Relaxed point defects in HgBeTe2 (I-42d)

Each is one defect in a periodic cell, named by the atoms that it adds and removes. Nearby atoms may have rearranged, and its site needn't be the most stable one. Unless it was free, the lattice is the bulk crystal's, which may come from another functional.

Cu in place of one Be atom (Be23CuHg24Te48, atomic moments summing to 0.7 μB), relaxed in r2SCAN+rVV10:
96
Lattice="-9.1902 -9.1902 -5.9018 9.1902 -9.1902 -5.9018 6.1268 -6.1268 11.8035" pbc="T T T"
Te 1.849 -16.853 -10.346
Hg -0.001 -15.291 -8.899
Te 1.564 -19.638 -7.463
Te -4.6 -13.465 -7.388
Te 1.528 -13.466 -7.386
Hg 3.022 -15.32 -5.879
Be 0.001 -12.276 -5.888
Be 6.133 -12.257 -5.906
Hg 3.054 -9.233 -5.881
Te -4.893 -10.735 -4.458
Te 4.88 -19.925 -4.43
Te -1.221 -13.802 -4.421
Te 4.912 -13.783 -4.435
Te 1.212 -10.758 -4.396
Te 7.348 -10.733 -4.422
Te -1.226 -7.676 -4.403
Te 4.904 -7.665 -4.434
Te 1.212 -16.794 -4.342
Be 6.118 -15.315 -2.958
Hg 9.219 -12.298 -2.988
Be -6.115 -9.217 -3.001
Be 6.128 -9.194 -2.971
Hg 3.044 -18.395 -2.945
Be 0.004 -15.283 -2.898
Hg -3.075 -12.268 -2.948
Hg 3.095 -12.263 -2.913
Be -0.008 -9.214 -2.935
Hg -3.097 -6.158 -2.933
Hg 3.062 -6.133 -2.95
Te 4.584 -22.658 -1.472
Te -1.539 -16.52 -1.457
Te 4.584 -16.52 -1.485
Te 7.656 -14.103 -1.482
Te -1.556 -10.407 -1.461
Te 4.634 -10.403 -1.455
Te -4.643 -7.993 -1.459
Te 1.541 -8.005 -1.479
Te 7.648 -7.922 -1.539
Te -1.542 -4.293 -1.477
Te 1.53 -14.072 -1.425
Hg 6.134 -18.368 -0.023
Be 3.059 -15.325 0.013
Be 9.189 -15.316 -0.002
Hg 6.15 -12.261 0.03
Hg -0.014 -12.224 0.041
Be -3.094 -9.198 0.008
Be 3.084 -9.195 0.007
Cu 9.206 -9.21 -0.016
Hg -0.01 -6.16 -0.026
Hg 6.114 -6.134 -0.029
Be 3.063 -3.074 -0.006
Te 4.265 -19.889 1.444
Te 1.868 -4.639 1.444
Te 1.842 -16.852 1.478
Te 7.98 -16.849 1.47
Te -1.869 -13.781 1.49
Te 4.276 -13.793 1.483
Te 10.386 -13.779 1.475
Te 7.974 -10.78 1.548
Te 1.87 -10.714 1.489
Te -1.866 -7.666 1.475
Te 4.301 -7.676 1.487
Be 3.06 -18.385 2.947
Hg 6.129 -15.323 2.948
Hg 12.247 -15.311 2.933
Hg 0.004 -9.18 2.945
Be 3.077 -6.146 2.947
Be 9.187 -18.386 2.951
Hg -0.015 -15.324 2.953
Be -3.085 -12.253 2.957
Be 3.067 -12.26 2.961
Be 9.15 -12.306 2.999
Hg 6.149 -9.221 2.961
Te 4.609 -17.191 4.42
Te 10.727 -17.171 4.422
Te 1.53 -13.472 4.422
Te 10.706 -11.061 4.431
Te -1.533 -11.042 4.415
Te 1.534 -7.337 4.431
Te 4.601 -4.941 4.428
Te 7.641 -13.505 4.477
Te 4.589 -11.059 4.451
Hg 3.083 -15.325 5.867
Be -0.004 -12.26 5.893
Be 6.109 -12.267 5.935
Be 12.248 -12.26 5.905
Hg 3.057 -9.198 5.909
Hg 9.185 -9.192 5.885
Be 6.123 -6.133 5.921
Hg 3.049 -3.084 5.852
Te 1.201 -10.734 7.383
Te 7.336 -10.726 7.382
Te 4.913 -7.668 7.388
Be 6.121 -9.203 8.861
Te 7.649 -7.99 10.334
Hg 6.12 -6.129 11.796

As in place of one Te atom (AsBe12Hg12Te23, charge +1), relaxed in r2SCAN+rVV10:
48
Lattice="3.0634 -9.1902 -5.9018 3.0634 9.1902 -5.9018 9.1902 -3.0634 5.9018" pbc="T T T"
Hg 6.152 -3.066 -8.823
Te 7.656 -1.083 -7.483
Te 4.54 -4.892 -7.443
Te 4.632 1.236 -7.407
Hg 9.498 -2.735 -6.261
Be 5.997 -6.285 -6.161
Be 6.122 -0.001 -5.905
Hg 3.084 3.052 -5.916
Be 12.288 0.04 -5.784
Hg 9.148 3.13 -5.843
Be 6.087 6.185 -5.816
Te 4.969 -1.618 -4.474
Te 13.431 -4.624 -4.378
Te 7.32 1.53 -4.418
Te 4.883 4.611 -4.417
Te 11.049 -1.484 -4.34
As 5.365 -7.231 -4.249
Te 7.005 -5.072 -4.22
Hg 3.265 -6.29 -3.086
Hg 3.114 -0.026 -3.088
Be 6.223 -8.925 -2.969
Be 6.087 3.063 -2.986
Hg 9.301 -6.199 -2.856
Be 6.004 -3.19 -2.896
Be 12.257 -3.061 -2.929
Hg 9.117 0.022 -2.88
Be 12.259 3.073 -2.913
Te 4.605 1.782 -1.555
Te 10.707 -10.309 -1.472
Te 10.746 -4.288 -1.456
Te 7.631 -1.946 -1.528
Te 1.569 -1.788 -1.469
Te 10.717 1.856 -1.456
Te 7.64 4.253 -1.484
Te 4.474 -4.264 -1.381
Te 7.706 -7.937 -1.328
Hg 11.951 5.949 -0.293
Hg 6.119 -0.075 -0.057
Be 9.171 -3.091 -0.021
Be 9.178 3.05 0.012
Hg 12.215 -6.169 0.06
Te 10.4 -1.553 1.431
Te 7.942 1.492 1.412
Te 7.978 -4.578 1.508
Te 4.24 -1.437 1.515
Te 10.46 -7.688 1.604
Hg 6.107 -3.014 2.926
Be 9.198 0.003 2.873

As in place of one Te atom (AsBe24Hg24Te47, charge -1), relaxed in r2SCAN+rVV10:
96
Lattice="-9.1902 -9.1902 -5.9018 9.1902 -9.1902 -5.9018 6.1268 -6.1268 11.8035" pbc="T T T"
Hg 0.253 -18.211 -11.56
Hg 0.262 -15.49 -9.093
Te 1.522 -19.547 -7.417
Te -4.586 -13.465 -7.375
Te 1.489 -13.465 -7.405
Hg -3.019 -15.348 -5.968
Hg 3.051 -15.271 -5.958
Hg 3.033 -21.397 -5.936
Be -0.011 -18.364 -5.924
Be 0.006 -12.263 -5.904
Be 6.148 -12.229 -5.899
Hg 3.08 -9.196 -5.901
Te 7.372 -10.66 -4.482
Te 4.911 -19.914 -4.43
Te 1.215 -16.833 -4.439
Te -1.222 -13.784 -4.425
Te 4.927 -13.776 -4.437
Te -4.953 -10.697 -4.44
Te 1.212 -10.718 -4.429
As -7.171 -7.659 -4.434
Te -1.228 -7.657 -4.432
Te 4.923 -7.655 -4.433
Hg 3.059 -18.373 -2.962
Be -0.001 -15.315 -2.954
Hg -3.099 -12.23 -2.991
Hg 3.078 -12.247 -2.958
Hg 9.157 -12.197 -2.98
Be -0.005 -9.185 -2.957
Be 6.156 -9.188 -2.954
Be -6.189 -9.082 -3.034
Hg 3.085 -6.121 -2.961
Be 6.125 -15.312 -2.949
Hg -3.088 -6.119 -2.935
Te -1.529 -16.533 -1.472
Te 4.604 -16.537 -1.467
Te 1.536 -14.103 -1.478
Te 7.67 -14.096 -1.487
Te -1.54 -10.402 -1.484
Te 4.602 -10.391 -1.478
Te -4.61 -7.981 -1.481
Te 1.533 -7.973 -1.483
Te 7.714 -7.954 -1.537
Te -1.527 -4.273 -1.478
Te 4.649 -22.679 -1.424
Be 3.098 -21.44 -0.004
Hg 0.015 -18.389 0.003
Hg 6.091 -18.429 0.035
Be 3.063 -15.327 -0.001
Be 9.194 -15.314 -0.002
Hg -0.016 -12.262 0.007
Hg 6.128 -12.251 -0.007
Be -3.075 -9.186 -0.006
Be 3.064 -9.186 -0.001
Hg 0 -6.119 0.012
Be 3.054 -3.057 -0.025
Te 4.311 -19.975 1.536
Te 1.861 -16.855 1.484
Te 7.981 -16.859 1.462
Te -1.85 -13.801 1.488
Te 4.275 -13.791 1.475
Te 10.417 -13.783 1.477
Te 1.845 -10.718 1.477
Te 7.984 -10.718 1.465
Te -1.853 -7.664 1.482
Te 4.285 -7.643 1.462
Te 1.847 -4.58 1.479
Be 3.084 -18.402 2.946
Hg 6.137 -15.333 2.942
Be 9.195 -12.251 2.948
Hg 6.127 -9.193 2.941
Be 3.061 -6.122 2.947
Be 9.178 -18.388 2.971
Hg -0.012 -15.361 3.009
Hg 12.289 -15.281 3.008
Be -3.081 -12.263 2.962
Be 3.053 -12.261 2.953
Hg -0.032 -9.228 2.996
Te 4.6 -17.174 4.427
Te 10.731 -17.172 4.417
Te 1.518 -13.462 4.43
Te 7.66 -13.466 4.427
Te 4.584 -11.04 4.428
Te 10.736 -11.047 4.424
Te 1.532 -7.348 4.423
Te 4.588 -4.903 4.427
Te -1.548 -11.083 4.46
Hg 3.039 -15.325 5.884
Be 6.121 -12.257 5.9
Hg 3.028 -9.216 5.948
Be 6.121 -6.125 5.9
Be -0.066 -12.359 5.975
Te 1.171 -10.749 7.39
Te 7.338 -10.725 7.374
Te 4.903 -7.657 7.373
Be 6.131 -9.183 8.851
Te 7.614 -7.983 10.354

P in place of one Te atom (Be12Hg12PTe23, charge +1), relaxed in r2SCAN+rVV10:
48
Lattice="3.0634 -9.1902 -5.9018 3.0634 9.1902 -5.9018 9.1902 -3.0634 5.9018" pbc="T T T"
Hg 6.15 -3.073 -8.793
Te 7.656 -1.045 -7.512
Te 4.547 -4.917 -7.42
Te 4.646 1.248 -7.43
Hg 9.506 -2.7 -6.299
Be 5.956 -6.347 -6.101
Be 6.123 0.004 -5.913
Hg 3.092 3.053 -5.928
Be 12.291 0.038 -5.791
Hg 9.139 3.132 -5.837
Be 6.077 6.19 -5.815
Te 4.975 -1.623 -4.481
Te 13.433 -4.638 -4.375
Te 7.308 1.532 -4.41
Te 4.874 4.615 -4.413
Te 11.05 -1.482 -4.346
P 5.42 -7.148 -4.202
Te 6.991 -5.103 -4.186
Hg 3.322 -6.322 -3.126
Hg 3.124 -0.031 -3.091
Be 6.206 -8.838 -3.026
Be 6.066 3.063 -2.975
Be 5.995 -3.191 -2.884
Be 12.263 -3.061 -2.938
Hg 9.114 0.021 -2.888
Be 12.263 3.062 -2.919
Hg 9.32 -6.215 -2.833
Te 10.705 -10.315 -1.482
Te 10.754 -4.285 -1.457
Te 7.637 -1.953 -1.532
Te 1.565 -1.792 -1.477
Te 4.589 1.777 -1.534
Te 10.713 1.854 -1.463
Te 7.632 4.254 -1.487
Te 4.462 -4.266 -1.379
Te 7.698 -7.934 -1.328
Hg 11.936 5.932 -0.302
Hg 6.125 -0.083 -0.065
Be 9.175 -3.094 -0.021
Be 9.174 3.049 0.01
Hg 12.217 -6.174 0.057
Te 10.412 -1.556 1.424
Te 7.945 1.485 1.413
Te 7.977 -4.581 1.507
Te 4.224 -1.412 1.505
Te 10.476 -7.708 1.606
Hg 6.09 -3.006 2.908
Be 9.209 -0.002 2.873

P in place of one Te atom (Be24Hg24PTe47, charge -1), relaxed in r2SCAN+rVV10:
96
Lattice="-9.1902 -9.1902 -5.9018 9.1902 -9.1902 -5.9018 6.1268 -6.1268 11.8035" pbc="T T T"
Hg 0.31 -15.507 -9.109
Te 1.524 -19.537 -7.43
Te -4.594 -13.467 -7.374
Te 1.49 -13.473 -7.407
Hg 3.034 -21.397 -5.956
Hg -3.025 -15.337 -5.963
Be -0.008 -18.36 -5.924
Hg 3.069 -15.271 -5.938
Be -0.002 -12.264 -5.9
Be 6.153 -12.223 -5.902
Hg -8.879 -9.001 -5.653
Te 7.391 -10.646 -4.493
Te 4.912 -19.921 -4.432
Te 1.215 -16.826 -4.441
Te -1.229 -13.778 -4.421
Te 4.937 -13.769 -4.43
Te -4.959 -10.679 -4.446
Te 1.21 -10.724 -4.427
P -7.201 -7.658 -4.429
Te -1.219 -7.658 -4.434
Te 4.92 -7.659 -4.433
Be -6.229 -9.023 -3.088
Hg 3.058 -18.37 -2.974
Be -0.004 -15.312 -2.95
Hg 3.074 -12.251 -2.953
Hg -3.112 -12.226 -2.989
Hg 9.156 -12.216 -2.976
Be -0.006 -9.188 -2.953
Be 6.162 -9.187 -2.955
Hg 3.067 -6.126 -2.961
Be 6.133 -15.317 -2.949
Hg -3.068 -6.127 -2.936
Te -1.535 -16.53 -1.476
Te 4.6 -16.532 -1.473
Te 1.534 -14.104 -1.473
Te 7.669 -14.1 -1.478
Te -1.548 -10.4 -1.485
Te 4.61 -10.393 -1.479
Te -4.624 -7.975 -1.496
Te 1.529 -7.978 -1.477
Te 7.719 -7.938 -1.541
Te -1.525 -4.281 -1.471
Te 4.652 -22.699 -1.416
Be 3.103 -21.444 0.002
Hg 6.092 -18.412 0.019
Be 3.065 -15.322 0.004
Be 9.205 -15.312 0.001
Hg -0.023 -12.257 0.001
Hg 6.125 -12.256 0.003
Be -3.086 -9.186 -0.01
Be 3.065 -9.189 0
Hg 0.003 -6.134 0.026
Be 3.053 -3.054 -0.018
Te 4.329 -19.986 1.541
Te 1.868 -16.87 1.476
Te 7.986 -16.858 1.458
Te -1.854 -13.801 1.488
Te 4.267 -13.785 1.486
Te 10.424 -13.775 1.472
Te 1.84 -10.719 1.474
Te 7.987 -10.712 1.467
Te -1.854 -7.679 1.486
Te 4.285 -7.645 1.456
Te 1.851 -4.583 1.484
Hg 6.144 -15.325 2.933
Be 9.203 -12.248 2.948
Hg 6.116 -9.193 2.941
Be 3.066 -6.129 2.947
Be 3.087 -18.412 2.951
Be 9.181 -18.388 2.97
Hg 0.001 -15.361 2.977
Hg 12.285 -15.288 2.987
Be -3.082 -12.269 2.969
Be 3.035 -12.259 2.964
Hg -0.031 -9.241 3.006
Te 4.603 -17.171 4.421
Te 10.729 -17.165 4.417
Te 1.497 -13.469 4.444
Te 7.662 -13.46 4.42
Te 4.579 -11.042 4.426
Te 10.745 -11.046 4.427
Te 1.531 -7.349 4.421
Te 4.587 -4.909 4.424
Te -1.547 -11.098 4.477
Hg 3.056 -15.321 5.875
Hg 9.194 -15.32 5.898
Be 6.122 -12.253 5.898
Hg 3.014 -9.225 5.934
Hg 9.197 -9.197 5.894
Be 6.119 -6.127 5.903
Be -0.105 -12.419 6.039
Te 1.167 -10.763 7.396
Te 7.334 -10.718 7.374
Te 4.894 -7.666 7.366
Be 6.121 -9.181 8.853
Te 7.618 -7.971 10.352

Na in place of one Hg atom (Be24Hg23NaTe48, charge -1), relaxed in r2SCAN+rVV10:
96
Lattice="-9.1902 -9.1902 -5.9018 9.1902 -9.1902 -5.9018 6.1268 -6.1268 11.8035" pbc="T T T"
Hg 0.046 -15.364 -8.922
Te 1.536 -19.584 -7.395
Te -4.558 -13.502 -7.373
Te 1.517 -13.469 -7.39
Hg 3.047 -21.426 -5.901
Hg 3.038 -15.335 -5.911
Be 0.001 -12.259 -5.906
Be 6.082 -12.275 -5.873
Hg -3.081 -9.195 -5.9
Hg 3.075 -9.193 -5.897
Te 4.915 -19.879 -4.451
Te 1.187 -16.856 -4.427
Te -1.211 -13.786 -4.421
Te 4.872 -13.821 -4.423
Te -4.922 -10.73 -4.431
Te 1.208 -10.72 -4.427
Te 7.238 -10.741 -4.422
Te -1.222 -7.66 -4.433
Te -7.259 -7.642 -4.439
Te 4.912 -7.648 -4.435
Hg 3.059 -18.378 -2.955
Hg -3.072 -12.245 -2.955
Hg 9.141 -12.195 -3.015
Be -6.108 -9.153 -2.955
Be -0.005 -9.186 -2.954
Hg 3.066 -6.122 -2.962
Be -0.007 -15.316 -2.945
Be 6.116 -15.316 -2.943
Hg 3.065 -12.25 -2.939
Be 6.091 -9.222 -2.947
Hg -3.064 -6.107 -2.938
Te 4.587 -22.575 -1.465
Te -1.544 -16.516 -1.466
Te 4.59 -16.532 -1.468
Te 1.525 -14.107 -1.467
Te 7.665 -14.101 -1.49
Te -1.525 -10.4 -1.47
Te -4.574 -7.973 -1.471
Te 1.519 -7.969 -1.473
Te 7.666 -8 -1.504
Te -1.54 -4.269 -1.46
Te 4.563 -10.396 -1.446
Be 3.04 -21.409 -0.036
Hg 6.121 -18.393 0.009
Be -3.068 -15.304 0.014
Be 3.053 -15.328 0.006
Be 9.185 -15.305 -0.002
Hg -0.019 -12.267 0.026
Hg 6.123 -12.266 -0.013
Be -3.051 -9.17 -0.004
Be 3.039 -9.184 0.012
Be 9.185 -9.199 -0.018
Hg 6.158 -6.165 -0.017
Hg 0 -6.11 0.015
Be 3.084 -3.103 -0.031
Na -0.001 -0.025 0.008
Te 4.268 -19.918 1.481
Te 1.84 -16.839 1.493
Te 7.977 -16.845 1.47
Te -1.863 -13.781 1.502
Te 4.268 -13.787 1.472
Te 10.402 -13.785 1.482
Te 1.835 -10.715 1.483
Te 7.965 -10.723 1.461
Te -1.848 -7.65 1.487
Te 4.267 -7.654 1.481
Te 1.854 -4.584 1.489
Be 3.065 -18.384 2.947
Be 3.056 -12.252 2.945
Be -3.105 -12.223 2.947
Be 9.179 -12.247 2.939
Be 9.186 -18.371 2.956
Hg -0.047 -15.354 3.027
Hg 6.125 -15.319 2.95
Hg 12.294 -15.26 3.017
Hg -0.009 -9.183 2.984
Hg 6.126 -9.187 2.955
Be 3.061 -6.116 2.955
Te 4.596 -17.17 4.426
Te 10.724 -17.167 4.417
Te 1.531 -13.456 4.42
Te 7.657 -13.472 4.418
Te -1.533 -11.043 4.434
Te 4.587 -11.042 4.422
Te 10.677 -11.008 4.42
Te 1.538 -7.325 4.434
Te 4.59 -4.907 4.437
Be 6.12 -12.269 5.884
Be 0.032 -12.227 5.927
Hg 3.094 -9.155 5.931
Hg 9.171 -9.178 5.927
Te 1.237 -10.679 7.375
Te 7.318 -10.75 7.362
Te 4.931 -7.638 7.404
Be 6.15 -9.213 8.852
Te 7.678 -8.069 10.324

Bi in place of one Te atom (Be12BiHg12Te23, charge +2, atomic moments summing to 0.7 μB), relaxed in r2SCAN+rVV10:
48
Lattice="3.0634 -9.1902 -5.9018 3.0634 9.1902 -5.9018 9.1902 -3.0634 5.9018" pbc="T T T"
Hg 6.148 -3.078 -8.898
Hg 6.204 2.952 -8.824
Be 9.311 -0.03 -8.641
Te 4.519 -4.846 -7.468
Te 7.622 -1.218 -7.366
Te 4.59 1.2 -7.342
Be 6.203 -6.061 -6.324
Hg 9.44 -2.892 -6.103
Be 6.112 -0.009 -5.86
Hg 3.059 3.069 -5.882
Be 12.278 0.031 -5.759
Be 6.102 6.184 -5.826
Bi 5.229 -7.437 -4.419
Te 13.428 -4.602 -4.377
Te 4.922 -1.581 -4.44
Te 7.371 1.523 -4.446
Te 4.913 4.606 -4.438
Te 7.057 -4.972 -4.304
Te 11.047 -1.504 -4.33
Hg 3.059 0.003 -3.074
Be 6.163 3.068 -3.032
Hg 9.27 -6.177 -2.917
Be 6.021 -3.15 -2.937
Be 12.239 -3.074 -2.892
Hg 9.137 0.017 -2.875
Be 12.252 3.095 -2.89
Te 4.668 1.801 -1.636
Te 10.694 -10.298 -1.464
Te 10.704 -4.295 -1.461
Te 7.618 -1.92 -1.524
Te 1.57 -1.772 -1.451
Te 10.724 1.858 -1.456
Te 7.669 4.252 -1.495
Te 4.513 -4.241 -1.4
Te 7.712 -7.942 -1.348
Hg 11.969 5.987 -0.252
Hg 6.134 -0.03 -0.064
Hg 6.104 -6.061 0.028
Be 9.155 -3.076 -0.019
Be 9.197 3.052 0.013
Hg 12.208 -6.127 0.06
Te 10.369 -1.537 1.437
Te 7.945 1.513 1.412
Te 7.981 -4.582 1.494
Te 4.269 -1.449 1.509
Te 10.442 -7.651 1.589
Be 9.177 0.009 2.884
Hg 6.138 -3.036 2.957

Bi in place of one Te atom (Be24BiHg24Te47, charge -1), relaxed in r2SCAN+rVV10:
96
Lattice="-9.1902 -9.1902 -5.9018 9.1902 -9.1902 -5.9018 6.1268 -6.1268 11.8035" pbc="T T T"
Hg 0.132 -18.29 -11.599
Hg 0.129 -15.415 -9.061
Te 1.52 -19.629 -7.356
Te -4.586 -13.472 -7.376
Te 1.485 -13.424 -7.402
Hg -3.027 -15.344 -5.96
Hg 3.016 -15.276 -5.97
Be 6.117 -12.267 -5.901
Be 0.014 -12.233 -5.89
Hg 3.076 -9.196 -5.898
Te 7.31 -10.708 -4.469
Te 4.919 -19.924 -4.43
Te 1.218 -16.85 -4.442
Te -1.187 -13.806 -4.444
Te 4.906 -13.807 -4.438
Te -4.898 -10.752 -4.422
Te 1.211 -10.703 -4.409
Bi -7.087 -7.661 -4.431
Te -1.22 -7.66 -4.431
Te 4.931 -7.66 -4.438
Hg 3.065 -18.386 -2.969
Be 0.014 -15.328 -2.954
Hg -3.033 -12.283 -2.988
Hg 3.075 -12.254 -2.966
Hg 9.16 -12.214 -3.016
Hg -3.092 -6.15 -2.951
Hg 3.085 -6.121 -2.977
Be 6.122 -15.323 -2.946
Be -6.068 -9.274 -2.855
Be -0.001 -9.176 -2.938
Be 6.137 -9.199 -2.942
Te 4.602 -16.551 -1.468
Te -1.526 -16.528 -1.477
Te 1.54 -14.108 -1.481
Te 7.672 -14.102 -1.501
Te -1.529 -10.408 -1.474
Te 4.588 -10.397 -1.478
Te 1.538 -7.957 -1.479
Te 7.69 -7.987 -1.509
Te -1.544 -4.282 -1.495
Te 4.624 -22.658 -1.447
Te -4.574 -7.998 -1.418
Be 3.074 -21.434 -0.02
Hg 0.011 -18.385 0.001
Be -3.052 -15.308 -0.002
Be 3.069 -15.326 -0.007
Be 9.19 -15.318 -0.011
Hg 0 -12.262 0.004
Hg 6.143 -12.25 -0.034
Hg 12.232 -12.273 0.021
Be -3.033 -9.192 0.032
Be 3.066 -9.177 -0.002
Be 9.176 -9.192 -0.003
Hg 0.006 -6.101 -0.014
Be 3.059 -3.077 -0.017
Hg 6.089 -18.43 0.05
Te 4.245 -19.934 1.513
Te 7.977 -16.859 1.453
Te 1.844 -16.835 1.481
Te -1.843 -13.79 1.487
Te 4.304 -13.793 1.451
Te 10.398 -13.817 1.497
Te 1.86 -10.714 1.462
Te 7.973 -10.728 1.477
Te -1.828 -7.645 1.48
Te 4.282 -7.637 1.465
Te 1.854 -4.59 1.481
Be 3.056 -18.374 2.947
Hg 6.133 -15.342 2.943
Be 3.098 -12.255 2.91
Be 9.183 -12.266 2.95
Hg 6.122 -9.182 2.941
Be 9.179 -18.37 2.964
Hg -0.043 -15.365 3.011
Hg 12.291 -15.299 3.006
Be -3.076 -12.263 2.957
Hg 0.008 -9.186 2.954
Be 3.069 -6.122 2.958
Te 4.586 -17.164 4.433
Te 10.727 -17.172 4.422
Te 1.557 -13.453 4.359
Te 7.653 -13.482 4.423
Te -1.54 -11.017 4.404
Te 4.593 -11.037 4.42
Te 10.716 -11.046 4.414
Te 1.548 -7.342 4.431
Te 4.602 -4.907 4.43
Be 0.064 -12.177 5.802
Hg 3.038 -15.301 5.888
Be 6.12 -12.265 5.887
Hg 3.094 -9.165 5.944
Te 1.225 -10.697 7.37
Te 7.336 -10.741 7.356
Te 4.943 -7.639 7.391
Be 6.144 -9.211 8.841
Te 7.619 -8.024 10.347

Bi in place of one Te atom (Be24BiHg24Te47, charge +1), relaxed in r2SCAN+rVV10:
96
Lattice="-9.1902 -9.1902 -5.9018 9.1902 -9.1902 -5.9018 6.1268 -6.1268 11.8035" pbc="T T T"
Hg 0.08 -18.238 -11.608
Hg -0.317 -15.142 -8.58
Te 1.593 -13.522 -7.391
Te -4.625 -13.389 -7.371
Te 1.479 -19.702 -7.235
Be 0.026 -12.26 -5.934
Be 6.121 -12.276 -5.905
Be -6.215 -12.148 -5.933
Hg 3.077 -15.337 -5.765
Te -1.216 -13.799 -4.487
Te 7.313 -10.71 -4.464
Te -5.126 -10.389 -4.511
Te 4.94 -19.914 -4.371
Te 1.186 -16.866 -4.393
Te 4.935 -13.778 -4.388
Te 1.219 -10.736 -4.449
Bi -6.939 -7.899 -4.423
Te -1.204 -7.649 -4.429
Te 4.892 -7.639 -4.418
Hg 9.148 -12.24 -3.002
Be 0.027 -9.181 -2.984
Be 6.085 -9.217 -2.984
Hg 3.051 -6.072 -2.956
Hg 3.053 -18.395 -2.922
Be -0.019 -15.311 -2.949
Be 6.144 -15.328 -2.921
Hg 3.064 -12.245 -2.944
Hg -3.073 -6.152 -2.947
Hg -2.864 -12.353 -2.735
Be -6.095 -9.263 -2.512
Te -1.555 -16.501 -1.481
Te 4.601 -16.547 -1.475
Te 1.532 -14.109 -1.494
Te 7.679 -14.11 -1.471
Te -1.492 -10.351 -1.458
Te 4.582 -10.394 -1.471
Te 7.621 -8.058 -1.454
Te 1.533 -7.958 -1.498
Te -1.547 -4.287 -1.493
Te 4.595 -22.688 -1.447
Te -4.517 -7.961 -1.312
Hg 6.174 -18.378 -0.03
Be -3.077 -15.284 -0.017
Be 3.067 -15.323 -0.016
Be 9.21 -15.317 -0.003
Hg 0.019 -12.276 0.012
Hg 6.145 -12.252 -0.043
Be 3.051 -9.167 -0.018
Hg -0.001 -6.111 -0.013
Hg 6.056 -6.114 -0.042
Be -3 -9.194 0.1
Be 9.174 -9.218 0.066
Hg 12.253 -12.293 0.166
Te 4.237 -19.879 1.412
Te 4.304 -13.791 1.422
Te 1.848 -4.544 1.446
Te 7.996 -16.863 1.462
Te 1.833 -16.834 1.452
Te -1.864 -13.773 1.464
Te 10.382 -13.835 1.542
Te 1.857 -10.708 1.452
Te 7.94 -10.726 1.507
Te -1.792 -7.658 1.534
Te 4.266 -7.648 1.468
Be 3.039 -18.355 2.92
Be 9.217 -18.406 2.9
Hg -0.057 -15.366 2.948
Hg 6.142 -15.311 2.916
Be 3.112 -12.25 2.872
Be 3.043 -6.096 2.905
Hg 12.265 -15.357 3.005
Be -3.069 -12.29 2.986
Be 9.167 -12.261 2.962
Hg 0.016 -9.237 3.009
Hg 6.112 -9.173 2.972
Te 1.596 -13.491 4.3
Te 4.62 -17.19 4.387
Te 10.698 -17.212 4.433
Te 7.644 -13.477 4.43
Te 4.593 -11.051 4.401
Te 10.694 -11.047 4.425
Te 1.552 -7.321 4.414
Te 4.544 -4.871 4.411
Te -1.51 -11.11 4.463
Hg 3.153 -15.282 5.809
Be 0.163 -12.28 5.805
Hg 9.2 -15.311 5.89
Be 12.229 -12.276 5.874
Be 6.123 -12.247 5.888
Hg 3.097 -9.174 5.872
Hg 9.171 -9.171 5.882
Te 1.261 -10.737 7.337
Te 7.324 -10.707 7.351
Te 4.905 -7.634 7.354
Be 6.103 -9.194 8.816
Te 7.544 -7.955 10.309
